Relaxed structures: R-3m As(0001) on Cmcm YGe3(010)

6 cells of As(0001) on 5 of YGe3(010), with [1-210] along [001]; the film is strained by +3.2% and +2.2% in the plane and −5.7% along its normal. The learned potential PET-MAD placed the film on the substrate, for up to three pairs of terminations. DFT then relaxed up to 6 Å on each side of the interface, with the rest of the substrate held and the rest of the film rigid, and the same atoms of each slab alone.

The interface (As48Ge60Y20), relaxed in r2SCAN+rVV10:
128
Lattice="3.8862 0 0 0 19.9915 0 0 0 46.08" pbc="T T F"
Ge 2.916 0 6.787
Ge 0.968 1.999 6.757
Ge 2.916 3.998 6.787
Ge 0.968 5.997 6.757
Ge 2.916 7.997 6.787
Ge 0.968 9.995 6.757
Ge 2.916 11.995 6.787
Ge 0.968 13.993 6.757
Ge 2.916 15.993 6.787
Ge 0.968 17.992 6.757
Ge 0.975 2.006 9.243
Ge 0.975 6.005 9.243
Ge 0.975 10.003 9.243
Ge 0.975 14.001 9.243
Ge 0.975 18 9.243
Ge 2.905 -0.002 9.29
Ge 2.905 3.996 9.29
Ge 2.905 7.995 9.29
Ge 2.905 11.993 9.29
Ge 2.905 15.991 9.29
Y 2.915 1.999 11.552
Y 2.915 5.997 11.552
Y 2.915 9.996 11.552
Y 2.915 13.994 11.552
Y 2.915 17.992 11.552
Ge 0.972 0 12.515
Ge 0.972 3.998 12.515
Ge 0.972 7.997 12.515
Ge 0.972 11.995 12.515
Ge 0.972 15.993 12.515
Ge 2.915 0 14.112
Ge 2.915 3.998 14.112
Ge 2.915 7.997 14.112
Ge 2.915 11.995 14.112
Ge 2.915 15.993 14.112
Y 0.972 1.999 15.076
Y 0.972 5.997 15.076
Y 0.972 9.996 15.076
Y 0.972 13.994 15.076
Y 0.972 17.992 15.076
Ge 0.972 0 17.318
Ge 0.972 3.998 17.318
Ge 0.972 7.997 17.318
Ge 0.972 11.995 17.318
Ge 0.972 15.993 17.318
Ge 2.915 1.999 17.364
Ge 2.915 5.997 17.364
Ge 2.915 9.996 17.364
Ge 2.915 13.994 17.364
Ge 2.915 17.992 17.364
Ge 0.972 0 19.787
Ge 2.915 1.999 19.832
Ge 0.972 3.998 19.787
Ge 2.915 5.997 19.832
Ge 0.972 7.997 19.787
Ge 2.915 9.996 19.832
Ge 0.972 11.995 19.787
Ge 2.915 13.994 19.832
Ge 0.972 15.993 19.787
Ge 2.915 17.992 19.832
Y 2.914 4.008 22.06
Y 2.915 8.028 22.084
Y 2.915 11.953 22.082
Y 2.915 16.006 22.058
Y 2.914 19.978 22.076
Ge 0.971 13.971 22.92
Ge 0.971 1.985 23.013
Ge 0.97 6.045 22.972
Ge 0.972 17.996 23.064
Ge 0.974 9.964 23.171
Ge 2.914 13.999 24.525
Ge 2.914 6.023 24.61
Ge 2.914 1.998 24.655
Ge 2.915 17.991 24.682
Ge 2.918 9.966 24.785
Y 0.969 4.033 25.297
Y 0.971 15.931 25.44
Y 0.97 12.064 25.527
Y 0.972 19.989 25.557
Y 0.985 7.945 25.702
As 0.976 17.791 27.609
As 2.905 12.825 27.701
As 2.983 6.773 27.8
As 0.962 14.37 28.032
As 2.922 0.334 28.08
As 0.981 3.611 28.149
As 0.952 10.097 28.196
As 2.92 18.13 29.154
As 0.98 1.438 29.326
As 2.932 4.739 29.321
As 0.954 7.898 29.295
As 2.891 11.133 29.484
As 2.919 2.383 31.422
As 2.939 8.964 31.394
As 0.977 12.328 31.435
As 2.917 15.668 31.406
As 0.975 19.023 31.433
As 0.972 5.697 31.458
As 2.918 0.14 32.697
As 0.974 3.471 32.697
As 2.918 6.803 32.697
As 0.974 10.135 32.697
As 2.918 13.467 32.697
As 0.974 16.799 32.697
As 0.975 1.255 34.825
As 2.918 4.587 34.825
As 0.975 7.919 34.825
As 2.918 11.25 34.825
As 0.975 14.582 34.825
As 2.918 17.914 34.825
As 2.919 2.36 36.068
As 0.976 5.691 36.068
As 2.919 9.023 36.068
As 0.976 12.355 36.068
As 2.919 15.687 36.068
As 0.976 19.019 36.068
As 2.921 0.139 38.234
As 0.978 3.471 38.234
As 2.921 6.803 38.234
As 0.978 10.135 38.234
As 2.921 13.467 38.234
As 0.978 16.799 38.234
As 0.98 1.243 39.49
As 2.923 4.575 39.49
As 0.98 7.907 39.49
As 2.923 11.238 39.49
As 0.98 14.57 39.49
As 2.923 17.902 39.49

The strained slab of R-3m As(0001) alone (As48), relaxed in r2SCAN+rVV10:
48
Lattice="3.8862 0 0 0 19.9915 0 0 0 25.6" pbc="T T F"
As 2.921 0.122 7.003
As 0.978 3.455 6.998
As 2.921 6.787 7.003
As 0.978 10.118 7.001
As 2.921 13.451 7
As 0.978 16.782 7
As 0.978 1.239 8.281
As 2.921 4.568 8.279
As 0.978 7.901 8.281
As 2.921 11.234 8.28
As 0.978 14.565 8.279
As 2.921 17.895 8.281
As 2.918 2.347 10.48
As 0.975 5.678 10.479
As 2.918 9.01 10.48
As 0.975 12.342 10.479
As 2.918 15.673 10.478
As 0.975 19.006 10.479
As 2.918 0.128 11.736
As 0.975 3.459 11.736
As 2.918 6.792 11.736
As 0.975 10.123 11.736
As 2.918 13.455 11.736
As 0.975 16.787 11.736
As 0.976 1.243 13.864
As 2.919 4.575 13.864
As 0.976 7.907 13.864
As 2.919 11.238 13.864
As 0.976 14.57 13.864
As 2.919 17.902 13.864
As 2.92 2.348 15.107
As 0.977 5.679 15.107
As 2.92 9.011 15.107
As 0.977 12.343 15.107
As 2.92 15.675 15.107
As 0.977 19.007 15.107
As 2.922 0.127 17.273
As 0.979 3.459 17.273
As 2.922 6.791 17.273
As 0.979 10.123 17.273
As 2.922 13.455 17.273
As 0.979 16.787 17.273
As 0.98 1.231 18.529
As 2.923 4.563 18.529
As 0.98 7.894 18.529
As 2.923 11.226 18.529
As 0.98 14.558 18.529
As 2.923 17.89 18.529

The interface (As48Ge60Y20), relaxed in r2SCAN+rVV10:
128
Lattice="3.8862 0 0 0 19.9915 0 0 0 46.08" pbc="T T F"
Ge 2.942 0.005 6.821
Ge 0.972 1.987 6.801
Ge 2.942 4.003 6.821
Ge 0.972 5.985 6.801
Ge 2.942 8.002 6.821
Ge 0.972 9.983 6.801
Ge 2.942 12 6.821
Ge 0.972 13.982 6.801
Ge 2.942 15.998 6.821
Ge 0.972 17.98 6.801
Y 2.914 1.996 9.268
Y 2.914 5.995 9.268
Y 2.914 9.993 9.268
Y 2.914 13.991 9.268
Y 2.914 17.99 9.268
Ge 0.971 3.995 10.142
Ge 0.971 7.993 10.142
Ge 0.971 11.991 10.142
Ge 0.971 15.989 10.142
Ge 0.971 19.988 10.142
Ge 2.915 0 11.753
Ge 2.915 3.998 11.753
Ge 2.915 7.997 11.753
Ge 2.915 11.995 11.753
Ge 2.915 15.993 11.753
Y 0.972 1.999 12.716
Y 0.972 5.997 12.716
Y 0.972 9.996 12.716
Y 0.972 13.994 12.716
Y 0.972 17.992 12.716
Ge 0.972 0 14.958
Ge 2.915 1.999 15.004
Ge 0.972 3.998 14.958
Ge 2.915 5.997 15.004
Ge 0.972 7.997 14.958
Ge 2.915 9.996 15.004
Ge 0.972 11.995 14.958
Ge 2.915 13.994 15.004
Ge 0.972 15.993 14.958
Ge 2.915 17.992 15.004
Ge 0.972 0 17.427
Ge 0.972 3.998 17.427
Ge 0.972 7.997 17.427
Ge 0.972 11.995 17.427
Ge 0.972 15.993 17.427
Ge 2.915 1.999 17.473
Ge 2.915 5.997 17.473
Ge 2.915 9.996 17.473
Ge 2.915 13.994 17.473
Ge 2.915 17.992 17.473
Y 2.915 0 19.715
Y 2.915 3.998 19.715
Y 2.915 7.997 19.715
Y 2.915 11.995 19.715
Y 2.915 15.993 19.715
Ge 0.972 1.999 20.678
Ge 0.972 5.997 20.678
Ge 0.972 9.996 20.678
Ge 0.972 13.994 20.678
Ge 0.972 17.992 20.678
Ge 2.912 1.981 22.257
Ge 2.91 5.994 22.275
Ge 2.912 9.968 22.295
Ge 2.911 13.992 22.297
Ge 2.907 18.067 22.282
Y 0.972 3.977 23.061
Y 0.957 0.055 23.234
Y 0.961 16.072 23.151
Y 0.964 7.934 23.339
Y 0.965 11.97 23.255
Ge 0.946 14.133 25.186
Ge 1.875 2.085 25.36
Ge 2.998 4.235 25.39
Ge 1.068 5.759 25.514
Ge 1.014 18.062 25.472
Ge 2.891 8.336 25.63
Ge 0.95 9.98 25.688
Ge 2.894 12.573 25.678
Ge 2.88 15.775 25.703
Ge 2.922 19.678 25.684
As 2.885 6.754 27.632
As 0.928 16.573 27.651
As 0.897 2.97 27.939
As 0.949 9.881 28.168
As 2.881 13.045 28.172
As 2.872 19.729 28.168
As 2.799 4.073 29.137
As 0.96 7.627 29.085
As 2.875 17.492 29.143
As 0.918 0.882 29.321
As 0.934 14.24 29.257
As 2.886 10.911 29.432
As 2.881 2.033 31.307
As 0.956 5.286 31.375
As 2.878 8.636 31.375
As 0.94 11.987 31.351
As 2.885 15.279 31.383
As 0.94 18.639 31.379
As 0.94 3.079 32.631
As 2.883 6.411 32.631
As 0.94 9.743 32.631
As 2.883 13.075 32.631
As 0.94 16.407 32.631
As 2.883 19.739 32.631
As 0.941 0.862 34.759
As 2.884 4.194 34.759
As 0.941 7.526 34.759
As 2.884 10.858 34.759
As 0.941 14.19 34.759
As 2.884 17.522 34.759
As 2.885 1.967 36.002
As 0.942 5.299 36.002
As 2.885 8.631 36.002
As 0.942 11.963 36.002
As 2.885 15.295 36.002
As 0.942 18.627 36.002
As 0.944 3.078 38.168
As 2.887 6.41 38.168
As 0.944 9.742 38.168
As 2.887 13.074 38.168
As 0.944 16.406 38.168
As 2.887 19.738 38.168
As 0.945 0.85 39.424
As 2.888 4.182 39.424
As 0.945 7.514 39.424
As 2.888 10.846 39.424
As 0.945 14.178 39.424
As 2.888 17.51 39.424

The interface (As48Ge60Y20), relaxed in r2SCAN+rVV10:
128
Lattice="3.8862 0 0 0 19.9915 0 0 0 46.08" pbc="T T F"
Y 2.913 0.003 6.626
Y 2.913 4.001 6.626
Y 2.913 8 6.626
Y 2.913 11.998 6.626
Y 2.913 15.996 6.626
Ge 0.97 2 7.143
Ge 0.97 5.998 7.143
Ge 0.97 9.996 7.143
Ge 0.97 13.995 7.143
Ge 0.97 17.993 7.143
Ge 2.916 1.999 8.859
Ge 2.916 5.997 8.859
Ge 2.916 9.996 8.859
Ge 2.916 13.994 8.859
Ge 2.916 17.992 8.859
Y 0.972 -0.002 9.844
Y 0.972 3.996 9.844
Y 0.972 7.995 9.844
Y 0.972 11.993 9.844
Y 0.972 15.991 9.844
Ge 2.915 0 12.106
Ge 0.972 1.999 12.061
Ge 2.915 3.998 12.106
Ge 0.972 5.997 12.061
Ge 2.915 7.997 12.106
Ge 0.972 9.996 12.061
Ge 2.915 11.995 12.106
Ge 0.972 13.994 12.061
Ge 2.915 15.993 12.106
Ge 0.972 17.992 12.061
Ge 0.972 1.999 14.53
Ge 0.972 5.997 14.53
Ge 0.972 9.996 14.53
Ge 0.972 13.994 14.53
Ge 0.972 17.992 14.53
Ge 2.915 0 14.575
Ge 2.915 3.998 14.575
Ge 2.915 7.997 14.575
Ge 2.915 11.995 14.575
Ge 2.915 15.993 14.575
Y 2.915 1.999 16.817
Y 2.915 5.997 16.817
Y 2.915 9.996 16.817
Y 2.915 13.994 16.817
Y 2.915 17.992 16.817
Ge 0.972 0 17.781
Ge 0.972 3.998 17.781
Ge 0.972 7.997 17.781
Ge 0.972 11.995 17.781
Ge 0.972 15.993 17.781
Ge 2.915 0 19.378
Ge 2.915 3.998 19.378
Ge 2.915 7.997 19.378
Ge 2.915 11.995 19.378
Ge 2.915 15.993 19.378
Y 0.972 1.999 20.341
Y 0.972 5.997 20.341
Y 0.972 9.996 20.341
Y 0.972 13.994 20.341
Y 0.972 17.992 20.341
Ge 1.262 4.007 22.539
Ge 0.993 7.984 22.601
Ge 0.901 11.989 22.592
Ge 2.96 14.027 22.633
Ge 0.929 16.001 22.632
Ge 2.88 17.853 22.635
Ge 1.001 0.003 22.711
Ge 2.889 1.836 22.66
Ge 2.899 6.136 22.706
Ge 2.872 10.163 22.699
Ge 1.308 4.015 25.037
Ge 0.415 8.277 25.046
Ge 1.291 12.271 25.04
Ge 3.307 2.26 25.084
Ge 3.17 14.021 25.135
Ge 1.299 15.804 25.114
Ge 2.396 18.204 25.087
Ge 3.315 5.816 25.165
Ge 2.363 9.861 25.222
Ge 0.441 19.795 25.248
As 1.703 0.581 27.891
As 1.716 7.188 27.851
As 3.637 10.586 27.876
As 3.649 17.187 27.886
As 3.661 3.896 27.985
As 1.708 13.905 28.002
As 3.634 8.339 29.108
As 1.692 18.335 29.139
As 3.698 1.675 29.221
As 1.714 5.022 29.242
As 1.746 11.671 29.213
As 3.639 15.016 29.271
As 1.69 2.785 31.392
As 3.651 6.119 31.403
As 1.714 9.449 31.398
As 3.633 12.782 31.393
As 1.71 16.115 31.402
As 3.656 19.443 31.4
As 1.708 0.569 32.66
As 3.651 3.901 32.66
As 1.708 7.233 32.66
As 3.651 10.565 32.66
As 1.708 13.897 32.66
As 3.651 17.229 32.66
As 3.651 1.684 34.789
As 1.708 5.016 34.789
As 3.651 8.348 34.789
As 1.708 11.68 34.789
As 3.651 15.012 34.789
As 1.708 18.344 34.789
As 1.709 2.789 36.032
As 3.652 6.121 36.032
As 1.709 9.453 36.032
As 3.652 12.785 36.032
As 1.709 16.117 36.032
As 3.652 19.449 36.032
As 1.711 0.568 38.198
As 3.654 3.9 38.198
As 1.711 7.232 38.198
As 3.654 10.564 38.198
As 1.711 13.896 38.198
As 3.654 17.228 38.198
As 3.656 1.672 39.454
As 1.713 5.004 39.454
As 3.656 8.336 39.454
As 1.713 11.668 39.454
As 3.656 15 39.454
As 1.713 18.332 39.454
